Relaxed point defects in Rb2BaSiO4 (P213)

Each is one defect in a periodic cell, named by the atoms that it adds and removes. Nearby atoms may have rearranged, and its site needn't be the most stable one. Unless it was free, the lattice is the bulk crystal's, which may come from another functional.

One interstitial O atom (Ba4O17Rb8Si4), relaxed in r2SCAN with the lattice free:
33
Lattice="8.0084 -0.0273 0.0043 -0.0272 8.089 -0.0319 0.0043 -0.0311 9.0205" pbc="T T T"
Ba 3.89 4.383 0.248
Rb 4.246 0.119 0.309
O 1.485 1.449 0.746
O 6.209 5.653 0.664
Si 2.116 2.202 2.024
O 3.737 2.313 1.987
Rb 6.508 2.472 2.214
Si 5.958 6.239 2.197
O 6.502 7.794 2.2
O 1.443 3.636 2.35
Rb 1.487 6.399 2.294
O 4.314 6.248 2.413
O 1.73 1.112 3.284
O 6.681 5.363 3.381
Rb 3.857 4.145 4.234
Ba 4.242 0.226 4.273
O 2.125 1.78 4.545
Rb 7.902 7.893 4.805
Ba 0.26 3.754 4.909
O 5.891 2.39 5.155
O 2.699 6.745 5.677
Rb 5.554 5.609 6.559
O 0.317 5.874 6.611
Si 6.125 1.836 6.697
O 5.597 0.276 6.766
O 2.489 4.335 6.841
O 7.753 1.816 6.946
Si 1.957 5.887 6.857
Rb 2.57 1.597 7.109
O 5.396 2.759 7.841
O 2.185 6.473 8.386
Ba 7.791 7.774 8.622
Rb 0.135 3.887 8.735
